Relaxed crystal structures

SrMg2F6 (Pnma), relaxed in r2SCAN:
{"group": "Pnma", "cell": {"a": 10.983, "b": 7.63, "c": 5.461}, "sites": [["Sr", "4c", 0.4516, 0.25, 0.043], ["Mg", "8d", 0.3588, 0.5041, 0.5536], ["F", "8d", 0.2903, 0.4471, 0.8772], ["F", "8d", 0.5249, 0.4639, 0.7291], ["F", "4c", 0.6219, 0.25, 0.3443], ["F", "4c", 0.3598, 0.25, 0.463]]}

BaPbMg3F10 (C2/m), relaxed in r2SCAN:
{"group": "C2/m", "cell": {"a": 18.584, "b": 5.894, "c": 7.627, "beta": 112.57}, "sites": [["Ba", "4i", 0.1157, 0, 0.7316], ["Pb", "4i", 0.2074, 0, 0.3359], ["Mg", "4g", 0, 0.2472, 0], ["Mg", "4i", 0.3202, 0, 0.9766], ["Mg", "4i", 0.4262, 0, 0.5406], ["F", "4e", 0.25, 0.25, 0], ["F", "4h", 0, 0.277, 0.5], ["F", "4i", 0.0148, 0, 0.1823], ["F", "4i", 0.2608, 0, 0.7016], ["F", "4i", 0.3702, 0, 0.2558], ["F", "4i", 0.4807, 0, 0.8168], ["F", "8j", 0.1126, 0.247, 0.0409], ["F", "8j", 0.1455, 0.2551, 0.4642]]}

BaSrMg3F10 (P21/c), relaxed in r2SCAN:
{"group": "P2_1/a", "cell": {"a": 18.219, "b": 5.912, "c": 7.642, "beta": 112.16}, "sites": [["Ba", "4e", 0.1155, 0.007, 0.2229], ["Sr", "4e", 0.2824, 0.4845, 0.172], ["Mg", "4e", 0.0016, 0.245, 0.5066], ["Mg", "4e", 0.0763, 0.4999, 0.9564], ["Mg", "4e", 0.3218, 0, 0.4794], ["F", "4e", 0.1356, 0.4707, 0.2436], ["F", "4e", 0.2617, 0.0507, 0.2145], ["F", "4e", 0.0164, -0.0064, 0.6843], ["F", "4e", 0.0197, 0.5062, 0.6822], ["F", "4e", 0.9978, 0.2811, 0.9928], ["F", "4e", 0.2533, 0.2443, 0.5287], ["F", "4e", 0.1506, 0.2663, 0.9538], ["F", "4e", 0.1562, 0.7356, 0.9901], ["F", "4e", 0.3882, 0.2588, 0.4718], ["F", "4e", 0.3852, 0.7433, 0.4541]]}

BaYbMg3F10 (P21/c), relaxed in r2SCAN:
{"group": "P2_1/a", "cell": {"a": 18.189, "b": 5.875, "c": 7.585, "beta": 112.87}, "sites": [["Ba", "4e", 0.1166, 0.0072, 0.2306], ["Yb", "4e", 0.2823, 0.4768, 0.1515], ["Mg", "4e", 0.0026, 0.2443, 0.5077], ["Mg", "4e", 0.0767, 0.4992, 0.9592], ["Mg", "4e", 0.3212, 0.0019, 0.4751], ["F", "4e", 0.1331, 0.4708, 0.2454], ["F", "4e", 0.2613, 0.0598, 0.2064], ["F", "4e", 0.0159, 0.993, 0.6868], ["F", "4e", 0.0187, 0.5065, 0.6828], ["F", "4e", 0.9974, 0.2789, 0.9923], ["F", "4e", 0.2543, 0.2504, 0.5273], ["F", "4e", 0.1523, 0.2681, 0.9514], ["F", "4e", 0.1604, 0.7314, 0.9978], ["F", "4e", 0.3876, 0.2612, 0.4622], ["F", "4e", 0.3828, 0.7404, 0.4447]]}

YbF2 (Fm-3m), relaxed in r2SCAN:
{"group": "Fm-3m", "cell": {"a": 5.547}, "sites": [["Yb", "4a", 0, 0, 0], ["F", "8c", 0.25, 0.25, 0.25]]}

Ba6Mg11F34 (P-1), relaxed in r2SCAN:
{"group": "P-1", "cell": {"a": 7.495, "b": 10.015, "c": 9.895, "alpha": 81.48, "beta": 71.82, "gamma": 72.27}, "sites": [["Ba", "2i", 0.6744, 0.4686, 0.1546], ["Ba", "2i", 0.212, 0.8443, 0.1359], ["Ba", "2i", 0.6384, 0.7695, 0.404], ["Mg", "1b", 0, 0, 0.5], ["Mg", "2i", 0.8096, 0.3152, 0.4958], ["Mg", "2i", 0.1836, 0.2076, -0.0122], ["Mg", "2i", 0.7303, 0.1081, 0.2452], ["Mg", "2i", 0.3036, 0.1996, 0.2525], ["Mg", "2i", 0.1072, 0.5102, 0.2504], ["F", "2i", 0.9272, 0.1825, 0.0984], ["F", "2i", 0.5573, 0.2306, 0.1319], ["F", "2i", 0.156, 0.3492, 0.1267], ["F", "2i", 0.3283, 0.5662, 0.1127], ["F", "2i", 0.949, 0.6397, 0.1288], ["F", "2i", 0.58, 0.7549, 0.1398], ["F", "2i", 0.7998, 0.9429, 0.1284], ["F", "2i", 0.3072, 0.0753, 0.12], ["F", "2i", 0.8836, 0.9743, 0.3556], ["F", "2i", 0.4784, 0.0719, 0.362], ["F", "2i", 0.0603, 0.174, 0.3926], ["F", "2i", 0.6792, 0.2654, 0.3651], ["F", "2i", 0.2649, 0.3647, 0.3539], ["F", "2i", 0.8576, 0.4742, 0.3633], ["F", "2i", 0.4442, 0.5967, 0.3819], ["F", "2i", 0.0553, 0.6704, 0.364], ["F", "2i", 0.2401, 0.8666, 0.3968]]}

Ba4Pb2Mg11F34 (P-1), relaxed in r2SCAN:
{"group": "P-1", "cell": {"a": 7.496, "b": 9.918, "c": 9.872, "alpha": 81.47, "beta": 71.67, "gamma": 72.16}, "sites": [["Pb", "2i", 0.6344, 0.4765, 0.1732], ["Ba", "2i", 0.205, 0.8481, 0.1318], ["Ba", "2i", 0.6452, 0.7708, 0.3996], ["Mg", "1b", 0, 0, 0.5], ["Mg", "2i", 0.8106, 0.318, 0.4936], ["Mg", "2i", 0.1859, 0.2094, -0.0118], ["Mg", "2i", 0.7287, 0.1094, 0.2478], ["Mg", "2i", 0.3049, 0.2005, 0.2519], ["Mg", "2i", 0.1031, 0.5109, 0.2478], ["F", "2i", 0.9479, 0.1522, 0.0981], ["F", "2i", 0.5608, 0.2372, 0.1339], ["F", "2i", 0.1541, 0.347, 0.1299], ["F", "2i", 0.3391, 0.5605, 0.1195], ["F", "2i", 0.9598, 0.6564, 0.1317], ["F", "2i", 0.582, 0.7374, 0.1387], ["F", "2i", 0.7728, 0.941, 0.1398], ["F", "2i", 0.3218, 0.0739, 0.1155], ["F", "2i", 0.8788, 0.9722, 0.3596], ["F", "2i", 0.4746, 0.0757, 0.3657], ["F", "2i", 0.0585, 0.1738, 0.3892], ["F", "2i", 0.6746, 0.2714, 0.3656], ["F", "2i", 0.2607, 0.3668, 0.3557], ["F", "2i", 0.8503, 0.4805, 0.3617], ["F", "2i", 0.445, 0.5859, 0.3802], ["F", "2i", 0.057, 0.6687, 0.3668], ["F", "2i", 0.2419, 0.8631, 0.396]]}

Tl2Ba2Bi2Mg11F34 (P-1), relaxed in r2SCAN:
{"group": "P-1", "cell": {"a": 7.47, "b": 9.886, "c": 9.916, "alpha": 81.86, "beta": 71.92, "gamma": 71.98}, "sites": [["Bi", "2i", 0.6345, 0.4655, 0.1869], ["Tl", "2i", 0.2241, 0.8586, 0.1286], ["Ba", "2i", 0.6509, 0.7795, 0.3992], ["Mg", "1b", 0, 0, 0.5], ["Mg", "2i", 0.816, 0.3192, 0.4939], ["Mg", "2i", 0.1754, 0.2148, -0.0117], ["Mg", "2i", 0.7345, 0.1035, 0.2434], ["Mg", "2i", 0.3018, 0.204, 0.2504], ["Mg", "2i", 0.1049, 0.5137, 0.2466], ["F", "2i", 0.9433, 0.1671, 0.1141], ["F", "2i", 0.5576, 0.2571, 0.1477], ["F", "2i", 0.1537, 0.3519, 0.1308], ["F", "2i", 0.364, 0.5439, 0.1299], ["F", "2i", 0.9877, 0.645, 0.1152], ["F", "2i", 0.6137, 0.7021, 0.1483], ["F", "2i", 0.7648, 0.9331, 0.1465], ["F", "2i", 0.3398, 0.0876, 0.1016], ["F", "2i", 0.8612, 0.9741, 0.372], ["F", "2i", 0.4743, 0.0784, 0.3616], ["F", "2i", 0.0568, 0.1732, 0.3854], ["F", "2i", 0.6657, 0.2825, 0.3657], ["F", "2i", 0.2488, 0.3677, 0.3623], ["F", "2i", 0.8397, 0.4811, 0.3497], ["F", "2i", 0.4447, 0.5667, 0.3783], ["F", "2i", 0.0464, 0.6604, 0.3772], ["F", "2i", 0.2466, 0.855, 0.4028]]}

Tl2Ba2Mg11Sb2F34 (P-1), relaxed in r2SCAN:
{"group": "P-1", "cell": {"a": 7.468, "b": 9.866, "c": 9.953, "alpha": 81.74, "beta": 71.85, "gamma": 72.02}, "sites": [["Sb", "2i", 0.6224, 0.4731, 0.1957], ["Tl", "2i", 0.221, 0.8636, 0.125], ["Ba", "2i", 0.6552, 0.7813, 0.4002], ["Mg", "1b", 0, 0, 0.5], ["Mg", "2i", 0.8186, 0.3182, 0.4907], ["Mg", "2i", 0.1743, 0.2165, -0.0129], ["Mg", "2i", 0.7337, 0.106, 0.2426], ["Mg", "2i", 0.3036, 0.2052, 0.2482], ["Mg", "2i", 0.1017, 0.5143, 0.2487], ["F", "2i", 0.954, 0.153, 0.1105], ["F", "2i", 0.5578, 0.2603, 0.1494], ["F", "2i", 0.1531, 0.354, 0.13], ["F", "2i", 0.3715, 0.5424, 0.141], ["F", "2i", 0.9857, 0.6538, 0.1235], ["F", "2i", 0.6132, 0.6934, 0.1532], ["F", "2i", 0.7561, 0.9338, 0.1489], ["F", "2i", 0.3446, 0.0916, 0.0971], ["F", "2i", 0.8606, 0.9755, 0.3717], ["F", "2i", 0.4735, 0.0797, 0.3616], ["F", "2i", 0.0583, 0.172, 0.3833], ["F", "2i", 0.6634, 0.2862, 0.3656], ["F", "2i", 0.2452, 0.3672, 0.3631], ["F", "2i", 0.8377, 0.4844, 0.3547], ["F", "2i", 0.4485, 0.5608, 0.3773], ["F", "2i", 0.0496, 0.6603, 0.3788], ["F", "2i", 0.2475, 0.8535, 0.4043]]}
